Relaxed structures from a DFT study of BCl3 adsorbed on bare Rh(111)

They can include metastable forms and reference structures, such as a clean host or a free molecule. Learned potentials proposed many of the starting structures, and made any amorphous part.

A slab (BCl3Rh64), relaxed in r2SCAN+rVV10 with the first 32 atoms held:
68
Lattice="10.7142 0 0 -5.3571 9.2788 0 0 0 27" pbc="T T F"
Rh 0 1.546 5
Rh 2.679 1.546 5
Rh 5.357 1.546 5
Rh 8.036 1.546 5
Rh -1.339 3.866 5
Rh 1.339 3.866 5
Rh 4.018 3.866 5
Rh 6.696 3.866 5
Rh -2.679 6.186 5
Rh 0 6.186 5
Rh 2.679 6.186 5
Rh 5.357 6.186 5
Rh -4.018 8.506 5
Rh -1.339 8.506 5
Rh 1.339 8.506 5
Rh 4.018 8.506 5
Rh 1.339 0.773 7.187
Rh 4.018 0.773 7.187
Rh 6.696 0.773 7.187
Rh 9.375 0.773 7.187
Rh 0 3.093 7.187
Rh 2.679 3.093 7.187
Rh 5.357 3.093 7.187
Rh 8.036 3.093 7.187
Rh -1.339 5.413 7.187
Rh 1.339 5.413 7.187
Rh 4.018 5.413 7.187
Rh 6.696 5.413 7.187
Rh -2.679 7.732 7.187
Rh 0 7.732 7.187
Rh 2.679 7.732 7.187
Rh 5.357 7.732 7.187
Rh 2.676 0.005 9.334
Rh 5.354 0.005 9.332
Rh 8.031 0.005 9.332
Rh 10.711 0.001 9.33
Rh 1.34 2.326 9.333
Rh 4.017 2.322 9.32
Rh 6.688 2.334 9.347
Rh 9.368 2.326 9.333
Rh -0.002 4.639 9.341
Rh 2.677 4.642 9.331
Rh 5.346 4.641 9.34
Rh -1.346 6.954 9.334
Rh 4.014 6.955 9.335
Rh 8.012 4.633 9.365
Rh 1.357 6.945 9.368
Rh 6.676 6.945 9.364
Rh 5.345 1.53 11.475
Rh 8.037 1.545 11.482
Rh -0.003 1.556 11.484
Rh 2.671 1.554 11.492
Rh 4.01 3.837 11.529
Rh -1.333 3.873 11.491
Rh 1.325 3.864 11.489
Rh -2.669 6.202 11.488
Rh -0.012 6.191 11.493
Rh 2.66 6.211 11.546
Rh 5.358 6.247 11.528
Rh -4.005 8.528 11.484
Rh -1.345 8.509 11.488
Rh 1.319 8.524 11.488
Rh 4.008 8.556 11.473
Rh 6.701 3.865 11.576
B 4.311 4.062 13.533
Cl 4.054 6.073 13.652
Cl 6.147 3.801 13.942
Cl 3.214 3.254 14.689

A slab (BCl3Rh64), relaxed in r2SCAN+rVV10 with the first 32 atoms held:
68
Lattice="10.7142 0 0 -5.3571 9.2788 0 0 0 27" pbc="T T F"
Rh 0 1.546 5
Rh 2.679 1.546 5
Rh 5.357 1.546 5
Rh 8.036 1.546 5
Rh -1.339 3.866 5
Rh 1.339 3.866 5
Rh 4.018 3.866 5
Rh 6.696 3.866 5
Rh -2.679 6.186 5
Rh 0 6.186 5
Rh 2.679 6.186 5
Rh 5.357 6.186 5
Rh -4.018 8.506 5
Rh -1.339 8.506 5
Rh 1.339 8.506 5
Rh 4.018 8.506 5
Rh 1.339 0.773 7.187
Rh 4.018 0.773 7.187
Rh 6.696 0.773 7.187
Rh 9.375 0.773 7.187
Rh 0 3.093 7.187
Rh 2.679 3.093 7.187
Rh 5.357 3.093 7.187
Rh 8.036 3.093 7.187
Rh -1.339 5.413 7.187
Rh 1.339 5.413 7.187
Rh 4.018 5.413 7.187
Rh 6.696 5.413 7.187
Rh -2.679 7.732 7.187
Rh 0 7.732 7.187
Rh 2.679 7.732 7.187
Rh 5.357 7.732 7.187
Rh -1.345 2.328 9.327
Rh 1.336 2.323 9.327
Rh 4.014 2.319 9.327
Rh 6.691 2.326 9.329
Rh -2.678 4.648 9.34
Rh 2.671 4.644 9.326
Rh 5.357 4.643 9.328
Rh -0.011 4.65 9.34
Rh -4.014 6.962 9.338
Rh 1.316 6.958 9.35
Rh 4.015 6.959 9.33
Rh -5.356 9.276 9.325
Rh -2.678 9.271 9.34
Rh -0.016 9.268 9.35
Rh 2.667 9.277 9.326
Rh -1.36 6.952 9.399
Rh -0.014 1.549 11.479
Rh 8.032 1.548 11.481
Rh 2.663 1.573 11.473
Rh 5.359 1.569 11.476
Rh -1.341 3.83 11.472
Rh 1.346 3.851 11.475
Rh 4.012 3.872 11.483
Rh 6.682 3.859 11.477
Rh 2.694 6.19 11.476
Rh 5.335 6.192 11.477
Rh -4.064 8.536 11.475
Rh 1.364 8.527 11.476
Rh 4.007 8.515 11.48
Rh 0.044 6.168 11.579
Rh -1.343 8.561 11.565
Rh -2.695 6.187 11.661
B -1.551 6.821 13.358
Cl -3.11 5.93 14.039
Cl -0.021 5.954 14.003
Cl -1.537 8.585 13.989

A slab (BCl3Rh64), relaxed in r2SCAN+rVV10 with the first 32 atoms held:
68
Lattice="10.7142 0 0 -5.3571 9.2788 0 0 0 27" pbc="T T F"
Rh 0 1.546 5
Rh 2.679 1.546 5
Rh 5.357 1.546 5
Rh 8.036 1.546 5
Rh -1.339 3.866 5
Rh 1.339 3.866 5
Rh 4.018 3.866 5
Rh 6.696 3.866 5
Rh -2.679 6.186 5
Rh 0 6.186 5
Rh 2.679 6.186 5
Rh 5.357 6.186 5
Rh -4.018 8.506 5
Rh -1.339 8.506 5
Rh 1.339 8.506 5
Rh 4.018 8.506 5
Rh 1.339 0.773 7.187
Rh 4.018 0.773 7.187
Rh 6.696 0.773 7.187
Rh 9.375 0.773 7.187
Rh 0 3.093 7.187
Rh 2.679 3.093 7.187
Rh 5.357 3.093 7.187
Rh 8.036 3.093 7.187
Rh -1.339 5.413 7.187
Rh 1.339 5.413 7.187
Rh 4.018 5.413 7.187
Rh 6.696 5.413 7.187
Rh -2.679 7.732 7.187
Rh 0 7.732 7.187
Rh 2.679 7.732 7.187
Rh 5.357 7.732 7.187
Rh 2.683 0.007 9.335
Rh 5.342 0.007 9.337
Rh 10.71 0.001 9.331
Rh 4.016 2.314 9.337
Rh 6.707 2.324 9.309
Rh -2.68 4.643 9.335
Rh -0.006 4.644 9.33
Rh 2.67 4.642 9.336
Rh 5.353 4.636 9.331
Rh -1.338 6.949 9.317
Rh 4.01 6.964 9.328
Rh -1.342 2.337 9.36
Rh 1.351 2.316 9.366
Rh -4.002 6.954 9.357
Rh 1.316 6.971 9.386
Rh 2.657 9.275 9.353
Rh -0.02 1.537 11.488
Rh 5.35 1.587 11.523
Rh 8.027 1.554 11.474
Rh -1.352 3.826 11.524
Rh 1.355 3.867 11.487
Rh 4.007 3.894 11.483
Rh 6.649 3.851 11.482
Rh -2.731 6.221 11.525
Rh 0.023 6.198 11.512
Rh 2.685 6.187 11.489
Rh 5.334 6.192 11.484
Rh -4.055 8.513 11.483
Rh -1.379 8.52 11.513
Rh 4.016 8.511 11.485
Rh 2.641 1.563 11.577
Rh 1.347 8.512 11.585
B 4.631 0.427 13.075
Cl -1.368 5.414 13.345
Cl 0.657 8.882 14.008
Cl 3.3 1.189 14.092

A slab (BCl3Rh64), relaxed in rev-vdW-DF2 with the first 32 atoms held:
68
Lattice="10.7806 0 0 -5.3903 9.3363 0 0 0 27.1674" pbc="T T F"
Rh 0 1.556 5.031
Rh 2.696 1.556 5.031
Rh 5.39 1.556 5.031
Rh 8.086 1.556 5.031
Rh -1.347 3.89 5.031
Rh 1.347 3.89 5.031
Rh 4.043 3.89 5.031
Rh 6.737 3.89 5.031
Rh -2.696 6.224 5.031
Rh 0 6.224 5.031
Rh 2.696 6.224 5.031
Rh 5.39 6.224 5.031
Rh -4.043 8.559 5.031
Rh -1.347 8.559 5.031
Rh 1.347 8.559 5.031
Rh 4.043 8.559 5.031
Rh 1.347 0.778 7.232
Rh 4.043 0.778 7.232
Rh 6.737 0.778 7.232
Rh 9.433 0.778 7.232
Rh 0 3.112 7.232
Rh 2.696 3.112 7.232
Rh 5.39 3.112 7.232
Rh 8.086 3.112 7.232
Rh -1.347 5.447 7.232
Rh 1.347 5.447 7.232
Rh 4.043 5.447 7.232
Rh 6.738 5.447 7.232
Rh -2.696 7.78 7.232
Rh 0 7.78 7.232
Rh 2.696 7.78 7.232
Rh 5.39 7.78 7.232
Rh 2.688 0.003 9.395
Rh 5.381 0.004 9.393
Rh 8.076 0.028 9.429
Rh 10.772 0.005 9.397
Rh 1.341 2.34 9.396
Rh 4.04 2.348 9.41
Rh 6.727 2.332 9.377
Rh 9.415 2.336 9.409
Rh -2.693 4.672 9.377
Rh -0.004 4.67 9.394
Rh 2.71 4.663 9.428
Rh 5.382 4.677 9.377
Rh -1.374 6.992 9.43
Rh 1.341 7.006 9.393
Rh 4.039 7.009 9.394
Rh 6.737 6.998 9.409
Rh 5.364 1.527 11.545
Rh -1.32 3.899 11.54
Rh 6.73 3.898 11.498
Rh 5.353 6.261 11.541
Rh -0.002 1.558 11.558
Rh 2.677 1.558 11.555
Rh 1.339 3.894 11.565
Rh 0.005 6.23 11.564
Rh 2.677 6.244 11.563
Rh -4.055 8.576 11.562
Rh -1.36 8.559 11.559
Rh 1.331 8.553 11.559
Rh 4.032 8.568 11.564
Rh 8.06 1.575 11.664
Rh 4.05 3.901 11.66
Rh -2.708 6.211 11.663
B 6.717 3.908 13.535
Cl 7.647 2.355 14.07
Cl 4.91 3.882 14.074
Cl 7.598 5.488 14.07

A slab (BCl3Rh64), relaxed in vdW-DF2 with the first 32 atoms held:
68
Lattice="11.1738 0 0 -5.5869 9.6768 0 0 0 28.1583" pbc="T T F"
Rh 0 1.612 5.215
Rh 2.794 1.612 5.215
Rh 5.587 1.612 5.215
Rh 8.381 1.612 5.215
Rh -1.396 4.032 5.215
Rh 1.396 4.032 5.215
Rh 4.19 4.032 5.215
Rh 6.983 4.032 5.215
Rh -2.794 6.451 5.215
Rh 0 6.451 5.215
Rh 2.794 6.451 5.215
Rh 5.587 6.451 5.215
Rh -4.19 8.871 5.215
Rh -1.396 8.871 5.215
Rh 1.396 8.871 5.215
Rh 4.19 8.871 5.215
Rh 1.396 0.806 7.495
Rh 4.19 0.806 7.495
Rh 6.983 0.806 7.495
Rh 9.777 0.806 7.495
Rh 0 3.226 7.495
Rh 2.794 3.226 7.495
Rh 5.587 3.226 7.495
Rh 8.381 3.226 7.495
Rh -1.396 5.645 7.495
Rh 1.396 5.645 7.495
Rh 4.19 5.645 7.495
Rh 6.983 5.645 7.495
Rh -2.794 8.064 7.495
Rh 0 8.064 7.495
Rh 2.794 8.064 7.495
Rh 5.587 8.064 7.495
Rh 2.789 -0.001 9.731
Rh 5.582 0.003 9.731
Rh 11.169 0.002 9.734
Rh 1.393 2.423 9.732
Rh 4.192 2.429 9.74
Rh 6.977 2.424 9.726
Rh 9.762 2.421 9.743
Rh -0.005 4.84 9.729
Rh 5.588 4.841 9.721
Rh 8.376 4.835 9.724
Rh -4.185 7.249 9.75
Rh 1.392 7.264 9.728
Rh 4.19 7.263 9.731
Rh 8.373 0.033 9.773
Rh 2.81 4.835 9.758
Rh -1.423 7.245 9.772
Rh -1.354 4.038 11.949
Rh 0.007 1.612 11.974
Rh 2.781 1.614 11.973
Rh 5.556 1.588 11.96
Rh 1.395 4.036 11.98
Rh 4.189 4.043 12.037
Rh 6.974 4.038 11.994
Rh 0.014 6.457 11.98
Rh 2.781 6.468 11.98
Rh 5.553 6.483 11.956
Rh -4.199 8.887 11.98
Rh -1.404 8.873 11.98
Rh 1.385 8.863 11.978
Rh 4.185 8.875 11.983
Rh 8.364 1.623 12.079
Rh -2.799 6.439 12.078
B 7.046 4.044 14.106
Cl 8.043 2.487 14.62
Cl -3.196 5.64 14.623
Cl 5.308 4.008 14.8

A slab (BCl3Rh64), relaxed in rev-vdW-DF2 with the first 32 atoms held:
68
Lattice="10.7806 0 0 -5.3903 9.3363 0 0 0 27.1674" pbc="T T F"
Rh 0 1.556 5.031
Rh 2.696 1.556 5.031
Rh 5.39 1.556 5.031
Rh 8.086 1.556 5.031
Rh -1.347 3.89 5.031
Rh 1.347 3.89 5.031
Rh 4.043 3.89 5.031
Rh 6.737 3.89 5.031
Rh -2.696 6.224 5.031
Rh 0 6.224 5.031
Rh 2.696 6.224 5.031
Rh 5.39 6.224 5.031
Rh -4.043 8.559 5.031
Rh -1.347 8.559 5.031
Rh 1.347 8.559 5.031
Rh 4.043 8.559 5.031
Rh 1.347 0.778 7.232
Rh 4.043 0.778 7.232
Rh 6.737 0.778 7.232
Rh 9.433 0.778 7.232
Rh 0 3.112 7.232
Rh 2.696 3.112 7.232
Rh 5.39 3.112 7.232
Rh 8.086 3.112 7.232
Rh -1.347 5.447 7.232
Rh 1.347 5.447 7.232
Rh 4.043 5.447 7.232
Rh 6.738 5.447 7.232
Rh -2.696 7.78 7.232
Rh 0 7.78 7.232
Rh 2.696 7.78 7.232
Rh 5.39 7.78 7.232
Rh 2.697 0.008 9.396
Rh 5.375 0.008 9.397
Rh 10.775 0.003 9.391
Rh 1.356 2.331 9.422
Rh 4.039 2.331 9.399
Rh 6.747 2.34 9.371
Rh -1.351 2.352 9.418
Rh -2.698 4.672 9.397
Rh -0.007 4.674 9.393
Rh 2.685 4.673 9.395
Rh 5.385 4.667 9.391
Rh -4.03 6.998 9.415
Rh -1.348 6.993 9.379
Rh 1.324 7.015 9.442
Rh 4.034 7.008 9.389
Rh 2.673 9.334 9.412
Rh 8.076 1.565 11.547
Rh -0.02 1.548 11.56
Rh 2.659 1.573 11.637
Rh 5.381 1.596 11.595
Rh -1.361 3.851 11.595
Rh 1.363 3.892 11.559
Rh 4.031 3.917 11.555
Rh 6.69 3.876 11.554
Rh 0.022 6.238 11.582
Rh 2.701 6.226 11.56
Rh 5.367 6.232 11.556
Rh -2.748 6.261 11.596
Rh -4.078 8.568 11.555
Rh -1.387 8.577 11.583
Rh 1.354 8.568 11.649
Rh 4.041 8.564 11.557
B 4.671 0.422 13.164
Cl -1.377 5.449 13.419
Cl 0.668 8.925 14.09
Cl 3.355 1.186 14.197

A slab (BCl3Rh64), relaxed in vdW-DF2 with the first 32 atoms held:
68
Lattice="11.1738 0 0 -5.5869 9.6768 0 0 0 28.1583" pbc="T T F"
Rh 0 1.612 5.215
Rh 2.794 1.612 5.215
Rh 5.587 1.612 5.215
Rh 8.381 1.612 5.215
Rh -1.396 4.032 5.215
Rh 1.396 4.032 5.215
Rh 4.19 4.032 5.215
Rh 6.983 4.032 5.215
Rh -2.794 6.451 5.215
Rh 0 6.451 5.215
Rh 2.794 6.451 5.215
Rh 5.587 6.451 5.215
Rh -4.19 8.871 5.215
Rh -1.396 8.871 5.215
Rh 1.396 8.871 5.215
Rh 4.19 8.871 5.215
Rh 1.396 0.806 7.495
Rh 4.19 0.806 7.495
Rh 6.983 0.806 7.495
Rh 9.777 0.806 7.495
Rh 0 3.226 7.495
Rh 2.794 3.226 7.495
Rh 5.587 3.226 7.495
Rh 8.381 3.226 7.495
Rh -1.396 5.645 7.495
Rh 1.396 5.645 7.495
Rh 4.19 5.645 7.495
Rh 6.983 5.645 7.495
Rh -2.794 8.064 7.495
Rh 0 8.064 7.495
Rh 2.794 8.064 7.495
Rh 5.587 8.064 7.495
Rh 2.8 0.005 9.727
Rh 11.171 0.002 9.727
Rh 1.401 2.419 9.744
Rh 4.19 2.413 9.73
Rh 6.984 2.419 9.716
Rh -2.797 4.843 9.738
Rh -0.011 4.849 9.73
Rh 2.785 4.84 9.731
Rh 5.585 4.834 9.727
Rh -1.397 7.256 9.728
Rh 4.185 7.261 9.722
Rh 2.772 9.673 9.748
Rh 5.569 0.01 9.754
Rh -1.407 2.444 9.764
Rh -4.166 7.248 9.763
Rh 1.368 7.268 9.787
Rh -0.017 1.603 11.976
Rh 2.743 1.637 11.996
Rh 8.374 1.617 11.964
Rh -1.411 3.976 12.016
Rh 1.416 4.027 11.969
Rh 4.184 4.048 11.974
Rh 6.927 4.005 11.974
Rh 2.812 6.439 11.974
Rh -2.855 6.502 12.027
Rh 0.038 6.467 12
Rh 5.566 6.454 11.974
Rh -4.214 8.885 11.976
Rh 4.206 8.873 11.969
Rh 5.563 1.641 12.075
Rh -1.427 8.915 12.061
Rh 1.442 8.86 12.052
B 4.909 0.404 13.705
Cl -1.434 5.646 13.94
Cl 0.796 9.222 14.553
Cl 3.716 1.08 14.906
